Relaxed structures from a DFT study of the Al vacancy at the threading edge (a-type) dislocation in AlN (P63mc)

They can include metastable forms and reference structures, such as a clean host or a free molecule. Learned potentials proposed many of the starting structures, and made any amorphous part.

The defect in the dipole's cell (Al339N340, charge -2, net moment 1 μB), relaxed in r2SCAN:
679
Lattice="26.4386 0 -0.0002 1.6211 26.9622 -0.0001 0 0 9.9566" pbc="T T T"
Al 24.055 21.928 0.007
Al 17.178 21.979 0
N 6.068 8.891 1.847
N 8.918 9.115 1.828
N 22.056 16.307 1.819
N 19.243 16.356 1.826
N 18.059 19.245 1.803
N 23.204 19.202 1.804
N 20.573 21.8 1.846
N 15.734 0.248 1.897
N 19.006 0.162 1.894
N 22.267 0.189 1.894
N 25.568 0.314 1.893
N 12.418 0.418 1.897
N 2.444 0.473 1.895
N 5.769 0.636 1.9
N 9.078 0.666 1.904
N 17.418 2.847 1.896
N 20.636 2.816 1.893
N 23.866 2.867 1.894
N 0.695 2.991 1.895
N 14.169 2.961 1.9
N 4.002 3.162 1.899
N 10.849 3.165 1.893
N 7.379 3.373 1.911
N 19.074 5.492 1.891
N 22.226 5.493 1.891
N 15.932 5.574 1.893
N 25.395 5.575 1.893
N 2.151 5.729 1.897
N 12.784 5.732 1.886
N 5.376 5.96 1.905
N 8.532 6.451 1.892
N 17.607 8.23 1.885
N 20.652 8.174 1.883
N 23.703 8.222 1.883
N 14.597 8.376 1.887
N 26.724 8.365 1.883
N 3.243 8.578 1.879
N 11.642 8.559 1.883
N 19.159 10.899 1.874
N 22.144 10.89 1.873
N 16.203 11.048 1.879
N 25.108 11.026 1.875
N 1.597 11.245 1.879
N 13.279 11.257 1.882
N 4.492 11.496 1.87
N 10.437 11.595 1.866
N 7.417 11.687 1.858
N 20.648 13.563 1.86
N 17.728 13.708 1.865
N 23.576 13.675 1.861
N 14.82 13.946 1.878
N 26.484 13.918 1.875
N 2.966 14.14 1.875
N 11.924 14.201 1.876
N 5.919 14.309 1.872
N 8.935 14.324 1.873
N 16.368 16.62 1.874
N 24.924 16.58 1.871
N 1.418 16.793 1.874
N 13.446 16.845 1.877
N 4.397 16.95 1.877
N 7.424 17.013 1.878
N 10.456 16.978 1.879
N 26.181 19.425 1.861
N 15.095 19.481 1.869
N 2.782 19.57 1.876
N 12.056 19.617 1.88
N 5.871 19.664 1.881
N 8.971 19.681 1.882
N 24.134 21.923 1.883
N 17.155 21.957 1.904
N 27.411 22.111 1.882
N 13.843 22.189 1.89
N 4.208 22.253 1.886
N 7.42 22.328 1.889
N 10.62 22.307 1.89
N 18.958 24.499 1.898
N 22.271 24.462 1.894
N 25.611 24.611 1.892
N 15.623 24.68 1.896
N 2.487 24.773 1.889
N 5.779 24.918 1.893
N 12.304 24.891 1.896
N 9.044 24.977 1.895
Al 16.515 18.431 2.446
Al 24.755 18.393 2.438
Al 25.793 21.19 2.445
Al 20.612 23.576 2.446
Al 15.778 2.042 2.477
Al 19.022 1.958 2.474
Al 22.257 1.982 2.474
Al 25.523 2.1 2.475
Al 12.495 2.193 2.484
Al 2.381 2.261 2.476
Al 5.724 2.446 2.475
Al 9.08 2.494 2.478
Al 17.484 4.641 2.481
Al 20.648 4.609 2.478
Al 23.827 4.659 2.478
Al 0.591 4.78 2.479
Al 14.333 4.752 2.487
Al 3.829 4.953 2.477
Al 7.164 5.204 2.473
Al 19.114 7.287 2.482
Al 22.19 7.287 2.481
Al 16.057 7.371 2.485
Al 25.259 7.369 2.482
Al 1.849 7.519 2.484
Al 13.043 7.524 2.494
Al 4.8 7.725 2.482
Al 10.04 7.81 2.495
Al 7.568 8.061 2.459
Al 17.642 10.024 2.481
Al 20.65 9.965 2.479
Al 23.662 10.014 2.479
Al 14.678 10.178 2.482
Al 26.637 10.165 2.479
Al 3.129 10.378 2.478
Al 11.739 10.392 2.477
Al 6.014 10.65 2.475
Al 8.903 10.803 2.474
Al 19.153 12.682 2.475
Al 22.14 12.673 2.474
Al 16.212 12.848 2.475
Al 25.092 12.822 2.474
Al 1.57 13.049 2.476
Al 13.296 13.072 2.476
Al 4.487 13.277 2.478
Al 7.427 13.434 2.48
Al 10.404 13.355 2.482
Al 20.638 15.333 2.454
Al 17.737 15.501 2.463
Al 23.56 15.46 2.461
Al 26.448 15.724 2.473
Al 14.846 15.757 2.476
Al 2.945 15.933 2.475
Al 11.922 15.985 2.479
Al 5.921 16.082 2.479
Al 8.933 16.098 2.48
Al 22.003 18.026 2.509
Al 19.29 18.099 2.503
Al 1.294 18.589 2.465
Al 13.546 18.639 2.471
Al 4.343 18.735 2.472
Al 7.423 18.796 2.475
Al 10.501 18.763 2.475
Al 22.105 20.67 2.509
Al 18.925 20.834 2.476
Al 15.449 21.246 2.456
Al 2.617 21.35 2.462
Al 5.827 21.449 2.469
Al 12.205 21.399 2.467
Al 9.014 21.467 2.471
Al 17.263 23.735 2.461
Al 23.969 23.668 2.452
Al 27.298 23.886 2.461
Al 4.157 24.038 2.467
Al 13.927 23.974 2.466
Al 7.42 24.119 2.47
Al 10.658 24.098 2.471
Al 18.981 26.298 2.469
Al 22.261 26.263 2.466
Al 25.56 26.389 2.47
Al 15.673 26.468 2.473
Al 2.436 26.556 2.471
Al 5.754 26.712 2.471
Al 12.328 26.692 2.472
Al 9.049 26.782 2.472
Al 11.323 4.81 2.582
N 20.664 19.301 2.741
N 7.518 8.029 4.322
N 6.012 10.631 4.35
N 8.893 10.779 4.329
N 20.637 15.266 4.326
N 17.673 15.405 4.34
N 23.617 15.37 4.337
N 19.108 17.898 4.34
N 22.177 17.853 4.343
N 16.448 18.409 4.343
N 24.827 18.36 4.334
N 19.02 1.983 4.384
N 22.26 2.007 4.382
N 15.773 2.069 4.386
N 25.525 2.127 4.382
N 12.478 2.238 4.39
N 2.382 2.291 4.385
N 5.726 2.475 4.394
N 9.081 2.528 4.4
N 20.649 4.62 4.38
N 17.483 4.651 4.381
N 23.826 4.671 4.379
N 0.586 4.793 4.381
N 14.321 4.768 4.384
N 11.186 4.928 4.359
N 3.817 4.964 4.384
N 7.148 5.208 4.394
N 19.113 7.281 4.374
N 22.189 7.282 4.373
N 16.058 7.359 4.375
N 25.255 7.36 4.372
N 1.832 7.502 4.37
N 13.054 7.504 4.373
N 4.764 7.697 4.363
N 10.07 7.722 4.371
N 20.648 9.945 4.366
N 17.632 10 4.368
N 23.67 9.993 4.366
N 14.663 10.149 4.37
N 26.649 10.137 4.367
N 3.136 10.353 4.367
N 11.728 10.357 4.375
N 19.138 12.643 4.357
N 22.15 12.635 4.356
N 16.177 12.799 4.362
N 25.124 12.775 4.359
N 1.591 13.021 4.367
N 13.272 13.041 4.371
N 4.501 13.257 4.362
N 10.386 13.332 4.359
N 7.429 13.417 4.354
N 14.816 15.726 4.366
N 26.475 15.692 4.362
N 2.964 15.913 4.366
N 11.902 15.965 4.367
N 5.93 16.07 4.365
N 8.927 16.087 4.365
N 1.326 18.575 4.364
N 13.515 18.626 4.368
N 4.357 18.732 4.37
N 7.425 18.795 4.372
N 10.49 18.759 4.372
N 22.443 20.909 4.437
N 18.752 20.961 4.425
N 25.817 21.197 4.38
N 15.417 21.261 4.384
N 2.626 21.365 4.377
N 12.196 21.413 4.38
N 5.831 21.463 4.378
N 9.012 21.479 4.379
N 20.606 23.589 4.385
N 23.97 23.741 4.374
N 17.245 23.797 4.38
N 27.308 23.923 4.376
N 13.913 24.01 4.383
N 4.165 24.067 4.38
N 7.422 24.143 4.382
N 10.653 24.121 4.382
N 18.977 26.33 4.386
N 22.258 26.297 4.383
N 25.564 26.426 4.382
N 15.661 26.51 4.386
N 2.442 26.591 4.382
N 5.759 26.744 4.386
N 12.32 26.727 4.389
N 9.048 26.81 4.388
Al 20.657 18.803 4.675
Al 12.76 5.728 4.948
Al 5.349 5.968 4.948
Al 8.495 6.521 4.934
Al 8.9 9.067 4.944
Al 16.372 16.606 4.947
Al 24.919 16.567 4.943
Al 24.059 21.93 4.931
Al 17.157 21.987 4.95
Al 19.006 0.173 4.959
Al 22.266 0.2 4.958
Al 15.737 0.261 4.959
Al 25.562 0.332 4.96
Al 12.419 0.446 4.959
Al 2.44 0.497 4.961
Al 5.768 0.658 4.96
Al 9.076 0.683 4.96
Al 20.637 2.826 4.962
Al 17.421 2.857 4.963
Al 23.864 2.88 4.961
Al 0.689 3.009 4.961
Al 14.172 2.976 4.958
Al 3.994 3.182 4.96
Al 10.851 3.221 4.951
Al 7.373 3.392 4.957
Al 19.076 5.496 4.965
Al 22.224 5.499 4.964
Al 15.935 5.575 4.964
Al 25.388 5.58 4.962
Al 2.135 5.733 4.957
Al 17.607 8.224 4.969
Al 20.651 8.171 4.968
Al 23.701 8.217 4.967
Al 14.597 8.364 4.971
Al 26.72 8.353 4.967
Al 11.63 8.531 4.965
Al 3.232 8.559 4.967
Al 6.058 8.87 4.957
Al 19.153 10.885 4.969
Al 22.147 10.878 4.968
Al 16.189 11.026 4.969
Al 25.119 11.006 4.967
Al 1.604 11.227 4.965
Al 13.268 11.237 4.967
Al 4.499 11.479 4.965
Al 10.415 11.566 4.966
Al 7.42 11.664 4.963
Al 20.646 13.537 4.962
Al 23.6 13.635 4.966
Al 17.7 13.664 4.966
Al 14.809 13.928 4.963
Al 26.494 13.901 4.96
Al 2.975 14.125 4.965
Al 11.908 14.181 4.968
Al 5.926 14.296 4.967
Al 8.93 14.313 4.967
Al 19.196 16.225 4.979
Al 22.098 16.187 4.981
Al 1.419 16.783 4.963
Al 13.441 16.832 4.967
Al 4.399 16.943 4.967
Al 7.425 17.008 4.968
Al 10.453 16.97 4.969
Al 18.033 19.206 5.001
Al 23.251 19.162 5.003
Al 26.18 19.417 4.963
Al 15.092 19.472 4.969
Al 2.779 19.572 4.965
Al 12.056 19.616 4.968
Al 5.87 19.668 4.967
Al 8.972 19.684 4.967
Al 20.596 21.756 5.034
Al 27.386 22.129 4.956
Al 13.851 22.204 4.961
Al 4.201 22.269 4.962
Al 7.42 22.341 4.963
Al 10.624 22.319 4.963
Al 18.961 24.5 4.954
Al 22.268 24.467 4.95
Al 25.595 24.618 4.953
Al 15.629 24.7 4.958
Al 2.479 24.795 4.959
Al 5.777 24.938 4.961
Al 12.306 24.909 4.961
Al 9.046 24.994 4.961
N 20.66 19.009 6.508
N 6.068 8.891 6.825
N 8.918 9.115 6.806
N 4.492 11.495 6.848
N 10.437 11.595 6.845
N 7.417 11.686 6.836
N 20.648 13.555 6.833
N 17.717 13.694 6.849
N 23.586 13.664 6.846
N 19.22 16.292 6.824
N 22.078 16.256 6.822
N 16.361 16.617 6.842
N 24.934 16.573 6.838
N 24.085 21.928 6.845
N 15.733 0.249 6.875
N 19.005 0.164 6.873
N 22.268 0.188 6.871
N 25.567 0.311 6.871
N 12.416 0.42 6.875
N 2.444 0.472 6.873
N 5.769 0.636 6.878
N 9.077 0.666 6.883
N 17.417 2.847 6.874
N 20.636 2.815 6.872
N 23.867 2.866 6.872
N 0.695 2.99 6.874
N 14.168 2.962 6.879
N 4.002 3.162 6.878
N 10.848 3.166 6.872
N 7.379 3.373 6.889
N 19.074 5.492 6.869
N 22.226 5.493 6.869
N 15.931 5.574 6.872
N 25.395 5.574 6.871
N 2.151 5.728 6.876
N 12.783 5.731 6.864
N 5.376 5.96 6.883
N 8.532 6.451 6.87
N 17.607 8.229 6.863
N 20.652 8.173 6.861
N 23.703 8.22 6.861
N 14.596 8.374 6.866
N 26.725 8.363 6.862
N 3.243 8.577 6.857
N 11.642 8.558 6.861
N 19.158 10.895 6.852
N 22.145 10.887 6.851
N 16.2 11.043 6.858
N 25.111 11.021 6.855
N 1.598 11.243 6.857
N 13.278 11.256 6.861
N 14.817 13.943 6.856
N 26.488 13.913 6.852
N 2.968 14.139 6.854
N 11.922 14.201 6.854
N 5.919 14.309 6.85
N 8.934 14.324 6.852
N 1.424 16.792 6.852
N 13.44 16.845 6.855
N 4.399 16.95 6.855
N 7.424 17.013 6.857
N 10.454 16.978 6.857
N 23.312 19.232 6.858
N 17.981 19.278 6.86
N 26.202 19.416 6.852
N 15.076 19.477 6.859
N 2.79 19.571 6.857
N 12.048 19.618 6.861
N 5.873 19.665 6.861
N 8.969 19.681 6.862
N 20.587 21.802 6.918
N 17.133 21.989 6.859
N 27.402 22.112 6.86
N 13.84 22.191 6.868
N 4.207 22.253 6.865
N 7.419 22.329 6.868
N 10.618 22.308 6.868
N 18.953 24.503 6.873
N 22.271 24.468 6.868
N 25.607 24.603 6.866
N 15.619 24.686 6.872
N 2.486 24.772 6.868
N 5.778 24.918 6.871
N 12.302 24.892 6.874
N 9.044 24.978 6.874
Al 19.337 18.111 7.349
Al 21.959 18.067 7.34
Al 7.568 8.061 7.438
Al 26.454 15.719 7.446
Al 14.842 15.755 7.448
Al 22.444 20.886 7.39
Al 18.761 20.956 7.406
Al 15.436 21.243 7.437
Al 25.795 21.178 7.424
Al 2.615 21.35 7.442
Al 5.826 21.45 7.448
Al 12.203 21.4 7.447
Al 23.969 23.695 7.439
Al 17.25 23.76 7.446
Al 27.298 23.886 7.443
Al 4.157 24.038 7.447
Al 13.924 23.976 7.447
Al 7.419 24.12 7.449
Al 10.657 24.098 7.45
Al 18.979 26.303 7.448
Al 22.261 26.268 7.447
Al 25.56 26.387 7.448
Al 2.436 26.555 7.45
Al 5.754 26.712 7.45
Al 15.778 2.043 7.456
Al 19.021 1.96 7.453
Al 22.258 1.982 7.453
Al 25.522 2.098 7.454
Al 12.494 2.195 7.462
Al 2.381 2.261 7.454
Al 5.724 2.446 7.453
Al 9.08 2.495 7.457
Al 17.484 4.641 7.459
Al 20.649 4.608 7.457
Al 23.827 4.658 7.457
Al 0.591 4.779 7.457
Al 14.332 4.752 7.465
Al 3.829 4.953 7.456
Al 7.164 5.204 7.451
Al 19.114 7.286 7.46
Al 22.19 7.286 7.459
Al 16.057 7.371 7.464
Al 25.259 7.368 7.461
Al 1.849 7.518 7.462
Al 13.042 7.524 7.473
Al 4.8 7.725 7.46
Al 10.039 7.81 7.473
Al 17.642 10.022 7.46
Al 20.65 9.964 7.458
Al 23.663 10.013 7.458
Al 14.675 10.176 7.462
Al 26.639 10.162 7.459
Al 3.13 10.377 7.456
Al 11.738 10.392 7.455
Al 6.014 10.649 7.454
Al 8.902 10.802 7.452
Al 19.153 12.68 7.453
Al 22.14 12.671 7.452
Al 16.206 12.841 7.458
Al 25.098 12.816 7.456
Al 1.573 13.047 7.454
Al 13.294 13.07 7.454
Al 4.488 13.276 7.456
Al 7.427 13.433 7.459
Al 10.403 13.354 7.46
Al 20.64 15.323 7.453
Al 17.721 15.489 7.458
Al 23.574 15.453 7.456
Al 2.949 15.931 7.454
Al 11.919 15.984 7.458
Al 5.922 16.082 7.457
Al 8.932 16.098 7.458
Al 16.49 18.414 7.468
Al 24.792 18.363 7.469
Al 1.309 18.585 7.451
Al 13.535 18.636 7.456
Al 4.348 18.735 7.453
Al 7.423 18.795 7.455
Al 10.497 18.762 7.456
Al 9.013 21.467 7.45
Al 20.608 23.603 7.451
Al 15.67 26.473 7.452
Al 12.327 26.693 7.451
Al 9.048 26.782 7.45
Al 11.322 4.811 7.561
N 19.381 17.998 9.2
N 21.894 17.959 9.191
N 11.186 4.928 9.338
N 1.831 7.504 9.348
N 4.764 7.697 9.342
N 10.071 7.723 9.349
N 7.518 8.029 9.3
N 20.648 9.947 9.345
N 17.633 10.003 9.347
N 23.669 9.996 9.345
N 26.645 10.143 9.347
N 14.667 10.155 9.35
N 3.134 10.354 9.346
N 6.012 10.632 9.328
N 8.893 10.78 9.308
N 19.141 12.648 9.335
N 22.147 12.64 9.334
N 16.19 12.817 9.344
N 25.11 12.794 9.341
N 1.586 13.024 9.345
N 13.277 13.044 9.35
N 4.499 13.258 9.341
N 10.388 13.333 9.338
N 7.429 13.417 9.333
N 20.636 15.256 9.317
N 23.577 15.421 9.332
N 17.712 15.454 9.337
N 14.834 15.732 9.344
N 26.456 15.699 9.34
N 2.955 15.915 9.345
N 11.91 15.967 9.346
N 5.927 16.071 9.344
N 8.93 16.088 9.344
N 16.561 18.401 9.349
N 24.702 18.354 9.348
N 1.283 18.575 9.348
N 18.761 21.019 9.339
N 22.451 20.98 9.334
N 25.805 21.196 9.342
N 19.02 1.984 9.362
N 22.261 2.008 9.361
N 15.772 2.07 9.365
N 25.525 2.127 9.36
N 12.477 2.239 9.369
N 2.382 2.29 9.364
N 5.725 2.475 9.372
N 9.081 2.528 9.378
N 20.649 4.62 9.358
N 17.483 4.652 9.359
N 23.827 4.672 9.358
N 0.586 4.794 9.359
N 14.32 4.769 9.362
N 3.817 4.965 9.362
N 7.148 5.208 9.372
N 19.113 7.282 9.352
N 22.189 7.283 9.351
N 16.058 7.361 9.354
N 25.254 7.362 9.35
N 13.055 7.506 9.352
N 11.729 10.359 9.353
N 13.556 18.625 9.352
N 4.343 18.732 9.35
N 7.424 18.795 9.351
N 10.502 18.759 9.352
N 15.434 21.261 9.358
N 2.62 21.363 9.353
N 12.202 21.41 9.358
N 5.829 21.462 9.356
N 9.014 21.478 9.357
N 20.609 23.623 9.364
N 23.974 23.744 9.354
N 17.244 23.798 9.365
N 27.306 23.92 9.355
N 13.916 24.006 9.362
N 4.164 24.065 9.358
N 7.422 24.141 9.36
N 10.654 24.119 9.361
N 18.975 26.334 9.364
N 22.261 26.302 9.362
N 25.566 26.426 9.359
N 15.66 26.51 9.365
N 2.442 26.59 9.36
N 5.759 26.743 9.364
N 12.32 26.725 9.368
N 9.048 26.809 9.367
Al 19.007 0.173 9.938
Al 22.268 0.201 9.937
Al 15.736 0.262 9.938
Al 25.562 0.332 9.939
Al 12.42 0.446 9.938
Al 2.44 0.497 9.939
Al 5.768 0.657 9.938
Al 9.077 0.682 9.938
Al 20.638 2.826 9.941
Al 17.421 2.857 9.941
Al 23.865 2.881 9.94
Al 0.689 3.009 9.939
Al 14.172 2.977 9.936
Al 3.994 3.182 9.938
Al 10.851 3.221 9.93
Al 7.373 3.392 9.936
Al 19.077 5.497 9.943
Al 22.224 5.5 9.942
Al 15.935 5.576 9.942
Al 25.388 5.582 9.94
Al 2.135 5.734 9.936
Al 12.76 5.73 9.926
Al 5.349 5.968 9.926
Al 8.495 6.522 9.912
Al 17.607 8.226 9.947
Al 20.651 8.173 9.946
Al 23.701 8.219 9.945
Al 14.598 8.367 9.949
Al 26.719 8.357 9.945
Al 11.631 8.532 9.944
Al 3.231 8.56 9.945
Al 6.058 8.87 9.935
Al 8.9 9.067 9.923
Al 19.154 10.89 9.946
Al 22.147 10.882 9.945
Al 16.195 11.036 9.947
Al 25.114 11.017 9.945
Al 1.602 11.23 9.944
Al 13.269 11.239 9.946
Al 4.498 11.48 9.944
Al 10.415 11.567 9.945
Al 7.42 11.665 9.942
Al 20.646 13.542 9.943
Al 17.72 13.693 9.94
Al 23.58 13.665 9.939
Al 14.814 13.933 9.943
Al 26.489 13.907 9.941
Al 2.972 14.126 9.945
Al 11.91 14.182 9.947
Al 5.925 14.296 9.946
Al 8.931 14.313 9.945
Al 19.258 16.329 9.905
Al 22.036 16.294 9.902
Al 16.389 16.61 9.941
Al 24.901 16.572 9.941
Al 1.406 16.783 9.943
Al 13.452 16.831 9.946
Al 4.394 16.943 9.946
Al 7.424 17.008 9.947
Al 10.458 16.97 9.948
Al 18.252 19.237 9.897
Al 23.007 19.206 9.902
Al 26.106 19.413 9.936
Al 15.161 19.466 9.942
Al 2.755 19.569 9.943
Al 12.079 19.613 9.946
Al 5.864 19.667 9.945
Al 8.977 19.682 9.945
Al 20.608 21.739 9.888
Al 27.377 22.121 9.935
Al 13.862 22.197 9.939
Al 4.197 22.266 9.939
Al 7.42 22.339 9.941
Al 10.628 22.316 9.941
Al 18.964 24.503 9.937
Al 22.269 24.47 9.934
Al 25.594 24.618 9.939
Al 15.631 24.698 9.941
Al 2.477 24.792 9.938
Al 5.776 24.936 9.939
Al 12.307 24.906 9.939
Al 9.046 24.992 9.94
